Relaxed structures: P-4m2 AlInAs2(112) [zincblende (110)] on Pmc21 AlInN2(100) [wurtzite (11-20)]

2 cells of AlInAs2(112) on 3 of AlInN2(100), with [1-10] along [010]; the film is strained by −1.6% and −3.1% in the plane and +1.7% along its normal. The learned potential PET-MAD placed the film on the substrate, for up to three pairs of terminations. DFT then relaxed up to 6 Å on each side of the interface, with the rest of the substrate held and the rest of the film rigid, and the same atoms of each slab alone.

The strained slab of P-4m2 AlInAs2(112) [zincblende (110)] alone (22 Al, 44 As and 22 In atoms), relaxed in r2SCAN+rVV10:
88
Lattice="0 5.7621 0 -16.1045 0 0 0 0 35.84" pbc="T T F"
As -14.36 1.918 6.995
As -6.308 1.918 6.995
As -10.533 1.683 7.206
As -2.481 1.683 7.206
In -8.455 3.083 7.793
In -0.403 3.083 7.793
Al -12.414 3.024 7.859
Al -4.362 3.024 7.859
In -14.46 0.648 9.326
In -6.408 0.648 9.326
Al -10.437 0.603 9.413
Al -2.385 0.603 9.413
As -12.368 4.878 9.411
As -4.316 4.878 9.411
As -8.501 4.899 9.622
As -0.448 4.899 9.622
As -10.366 1.989 11.473
As -2.314 1.989 11.473
As -14.556 1.951 11.636
As -6.503 1.951 11.636
In -12.476 3.483 11.62
Al -8.42 3.453 11.615
In -4.424 3.483 11.62
Al -0.368 3.453 11.615
As -8.356 4.879 13.601
As -0.304 4.879 13.601
Al -14.483 0.596 13.693
In -10.45 0.623 13.699
Al -6.43 0.596 13.693
In -2.398 0.623 13.699
As -12.551 4.89 13.792
As -4.499 4.89 13.792
As -14.41 1.998 15.713
As -6.358 1.998 15.713
Al -12.485 3.477 15.805
In -8.452 3.504 15.811
Al -4.432 3.477 15.805
In -0.4 3.504 15.811
As -10.553 2.009 15.904
As -2.501 2.009 15.904
As -12.412 4.879 17.825
As -4.36 4.879 17.825
In -14.506 0.623 17.923
Al -10.486 0.596 17.917
In -6.454 0.623 17.923
Al -2.434 0.596 17.917
As -8.555 4.89 18.016
As -0.503 4.89 18.016
As -10.414 1.998 19.936
As -2.361 1.998 19.936
In -12.508 3.504 20.035
Al -8.488 3.477 20.029
In -4.456 3.504 20.035
Al -0.436 3.477 20.029
As -14.609 2.009 20.128
As -6.557 2.009 20.128
As -8.416 4.879 22.049
As -0.363 4.879 22.049
Al -14.543 0.596 22.141
In -10.51 0.623 22.147
Al -6.49 0.596 22.141
In -2.458 0.623 22.147
As -12.611 4.89 22.24
As -4.559 4.89 22.24
As -14.467 1.952 24.191
As -6.415 1.952 24.191
Al -12.549 3.454 24.221
In -8.496 3.484 24.228
Al -4.496 3.454 24.221
In -0.444 3.484 24.228
As -10.604 1.99 24.369
As -2.552 1.99 24.369
As -12.475 4.905 26.207
As -4.423 4.905 26.207
Al -10.532 0.598 26.431
Al -2.48 0.598 26.431
As -8.612 4.871 26.438
As -0.56 4.871 26.438
In -14.578 0.645 26.502
In -6.525 0.645 26.502
Al -8.563 3.024 28
Al -0.51 3.024 28
In -12.53 3.082 28.018
In -4.477 3.082 28.018
As -10.455 1.69 28.629
As -2.402 1.69 28.629
As -14.666 1.907 28.837
As -6.614 1.907 28.837

The interface (58 Al, 44 As, 58 In and 72 N atoms), relaxed in r2SCAN+rVV10:
232
Lattice="0 5.7621 0 -16.1045 0 0 0 0 56" pbc="T T F"
In -13.349 0.914 7.417
In -7.981 0.914 7.417
In -2.613 0.914 7.417
N -11.294 1.071 7.375
N -5.926 1.071 7.375
N -0.557 1.071 7.375
N -13.979 4.695 7.378
N -8.611 4.695 7.378
N -3.243 4.695 7.378
In -16.035 4.851 7.415
In -10.666 4.851 7.415
In -5.298 4.851 7.415
Al -10.748 1.951 8.937
Al -5.379 1.951 8.937
Al -0.011 1.951 8.937
N -14.235 2.113 8.921
N -8.867 2.113 8.921
N -3.499 2.113 8.921
N -11.55 3.653 8.92
N -6.182 3.653 8.92
N -0.814 3.653 8.92
Al -13.431 3.813 8.937
Al -8.063 3.813 8.937
Al -2.695 3.813 8.937
In -13.43 1.01 10.6
In -8.062 1.01 10.6
In -2.693 1.01 10.6
N -11.246 1.095 10.603
N -5.878 1.095 10.603
N -0.51 1.095 10.603
N -13.929 4.669 10.605
N -8.561 4.669 10.605
N -3.193 4.669 10.605
In -10.745 4.753 10.601
In -5.377 4.753 10.601
In -0.009 4.753 10.601
Al -16.093 1.957 12.236
Al -10.725 1.957 12.236
Al -5.357 1.957 12.236
N -14.217 2.109 12.236
N -8.849 2.109 12.236
N -3.481 2.109 12.236
N -11.533 3.653 12.236
N -6.164 3.653 12.236
N -0.796 3.653 12.236
Al -13.409 3.805 12.236
Al -8.041 3.805 12.236
Al -2.673 3.805 12.236
In -13.416 1.014 13.88
In -8.048 1.014 13.88
In -2.68 1.014 13.88
N -11.235 1.093 13.88
N -5.867 1.093 13.88
N -0.499 1.093 13.88
In -16.101 4.748 13.88
N -13.919 4.669 13.88
In -10.732 4.748 13.88
N -8.551 4.669 13.88
In -5.364 4.748 13.88
N -3.183 4.669 13.88
Al -16.093 1.957 15.524
Al -10.725 1.957 15.524
Al -5.357 1.957 15.524
N -14.217 2.109 15.524
N -8.849 2.109 15.524
N -3.481 2.109 15.524
N -11.533 3.653 15.524
N -6.164 3.653 15.524
N -0.796 3.653 15.524
Al -13.409 3.805 15.524
Al -8.041 3.805 15.524
Al -2.673 3.805 15.524
In -13.416 1.014 17.168
In -8.048 1.014 17.168
In -2.68 1.014 17.168
N -11.235 1.093 17.168
N -5.867 1.093 17.168
N -0.499 1.093 17.168
In -16.101 4.748 17.168
N -13.919 4.669 17.168
In -10.732 4.748 17.168
N -8.551 4.669 17.168
In -5.364 4.748 17.168
N -3.183 4.669 17.168
Al -16.093 1.957 18.812
Al -10.725 1.957 18.812
Al -5.357 1.957 18.812
N -14.217 2.109 18.812
N -8.849 2.109 18.812
N -3.481 2.109 18.812
N -11.533 3.653 18.812
N -6.164 3.653 18.812
N -0.796 3.653 18.812
Al -13.409 3.805 18.812
Al -8.041 3.805 18.812
Al -2.673 3.805 18.812
In -13.416 1.014 20.456
In -8.048 1.014 20.456
In -2.68 1.014 20.456
N -11.235 1.093 20.456
N -5.867 1.093 20.456
N -0.499 1.093 20.456
In -16.101 4.748 20.456
N -13.919 4.669 20.456
In -10.732 4.748 20.456
N -8.551 4.669 20.456
In -5.364 4.748 20.456
N -3.183 4.669 20.456
Al -16.081 1.925 22.046
Al -10.726 1.954 22.061
Al -5.366 2.016 22.076
N -8.831 2.102 22.117
N -3.492 2.125 22.134
N -11.521 3.645 22.072
N -0.799 3.616 22.056
Al -13.397 3.765 22.107
Al -8.052 3.809 22.099
Al -2.668 3.825 22.094
N -14.187 2.042 22.195
N -6.159 3.726 22.158
N -0.555 0.911 23.54
N -11.166 1.021 23.643
N -5.964 1.232 23.746
N -8.576 4.632 23.737
N -3.255 4.778 23.711
In -8.151 0.979 23.783
In -16.092 4.644 23.765
N -13.939 4.591 23.762
In -10.797 4.686 23.819
In -5.401 4.909 23.782
In -13.353 0.921 23.893
In -2.698 1.118 23.858
Al -0.049 1.863 25.003
N -0.92 3.355 25.113
Al -5.432 2.28 25.188
Al -10.725 1.933 25.275
N -11.632 3.473 25.262
Al -13.427 3.609 25.339
Al -2.595 3.89 25.256
Al -8.19 3.82 25.391
N -3.653 2.344 25.48
N -14.409 1.926 25.593
N -8.745 2.032 25.576
N -6.274 3.92 25.602
As -1.361 5.632 26.904
As -5.867 5.329 27.004
Al -8.085 1.103 27.09
In -11.643 0.494 27.191
Al -14.889 1.117 27.235
In -3.503 1.133 27.302
As -9.384 4.914 27.257
As -13.774 4.828 27.45
In -1.413 4.044 29.045
As -7.362 2.244 29.142
As -15.539 2.344 29.241
Al -5.647 3.964 29.213
As -11.639 2.103 29.39
As -3.631 2.596 29.403
In -9.553 3.622 29.448
Al -13.516 3.647 29.509
As -5.446 5.261 31.291
In -15.666 0.92 31.419
In -7.556 0.94 31.415
Al -3.514 1.004 31.355
As -13.527 5.221 31.367
As -1.646 5.184 31.434
Al -11.573 0.881 31.454
As -9.635 5.178 31.522
As -11.495 2.324 33.424
As -3.443 2.324 33.424
In -13.589 3.83 33.522
Al -9.57 3.803 33.516
In -5.537 3.83 33.522
Al -1.517 3.803 33.516
As -15.691 2.334 33.615
As -7.638 2.334 33.615
As -9.497 5.205 35.536
As -1.445 5.205 35.536
Al -15.624 0.922 35.628
In -11.591 0.949 35.634
Al -7.571 0.922 35.628
In -3.539 0.949 35.634
As -13.693 5.216 35.727
As -5.64 5.216 35.727
As -15.551 2.324 37.648
As -7.499 2.324 37.648
Al -13.626 3.803 37.74
In -9.593 3.83 37.746
Al -5.573 3.803 37.74
In -1.541 3.83 37.746
As -11.694 2.334 37.839
As -3.642 2.334 37.839
As -13.553 5.205 39.76
As -5.501 5.205 39.76
In -15.647 0.949 39.858
Al -11.627 0.922 39.852
In -7.595 0.949 39.858
Al -3.575 0.922 39.852
As -9.696 5.216 39.951
As -1.644 5.216 39.951
As -11.555 2.324 41.872
As -3.503 2.324 41.872
In -13.649 3.83 41.97
Al -9.629 3.803 41.964
In -5.597 3.83 41.97
Al -1.577 3.803 41.964
As -15.75 2.334 42.063
As -7.698 2.334 42.063
Al -15.688 0.899 44.044
Al -7.636 0.899 44.044
As -9.554 5.159 44.014
As -1.502 5.159 44.014
In -11.635 0.929 44.051
In -3.583 0.929 44.051
As -13.743 5.197 44.192
As -5.691 5.197 44.192
As -15.614 2.35 46.03
As -7.562 2.35 46.03
As -11.751 2.316 46.261
As -3.699 2.316 46.261
Al -13.671 3.805 46.254
Al -5.619 3.805 46.254
In -9.665 3.852 46.325
In -1.612 3.852 46.325
In -15.669 0.526 47.841
Al -11.702 0.469 47.824
In -7.616 0.526 47.841
Al -3.65 0.469 47.824
As -13.594 4.896 48.452
As -5.542 4.896 48.452
As -9.753 5.114 48.66
As -1.701 5.114 48.66
